Relaxed structures from a DFT study of these cases:
- the reaction In* + 3 F* → In vacancy + InF3(g) at a top In atom (originally bonded to 3 O and 3 F) on fluorinated bixbyite In2O3(111), with 3.4 F per nm²
- the reaction In* + 3 F* + TMEDA(g) → In vacancy + InF3(TMEDA)(g) (TMEDA = tetramethylethylenediamine) at a top In atom (originally bonded to 3 O and 3 F) on fluorinated bixbyite In2O3(111), with 3.4 F per nm²

They can include metastable forms and reference structures, such as a clean host or a free molecule. Learned potentials proposed many of the starting structures, and made any amorphous part.

A molecule (C6F3H16InN2), relaxed in r2SCAN+rVV10:
28
C6F3H16InN2
In -1.217 1.047 -0.813
F 0.245 2.151 -1.592
F -2.317 0.321 -2.295
F -2.533 1.848 0.432
N 0.122 0.935 1.117
C -0.613 0.375 2.26
C 0.544 2.31 1.43
C 1.276 0.114 0.725
C 0.831 -1.212 0.127
N -0.08 -1.013 -1.015
C 0.675 -0.83 -2.272
C -1.013 -2.141 -1.164
H -1.463 1.02 2.465
H -0.994 -0.618 2.025
H 0.036 0.308 3.143
H 1.043 2.734 0.561
H 1.216 2.319 2.297
H -0.344 2.9 1.653
H 1.932 -0.074 1.585
H 1.839 0.69 -0.012
H 1.71 -1.791 -0.18
H 0.307 -1.805 0.878
H -0.033 -0.614 -3.07
H 1.35 0.018 -2.179
H 1.237 -1.741 -2.508
H -1.692 -1.919 -1.984
H -0.467 -3.071 -1.364
H -1.594 -2.259 -0.25
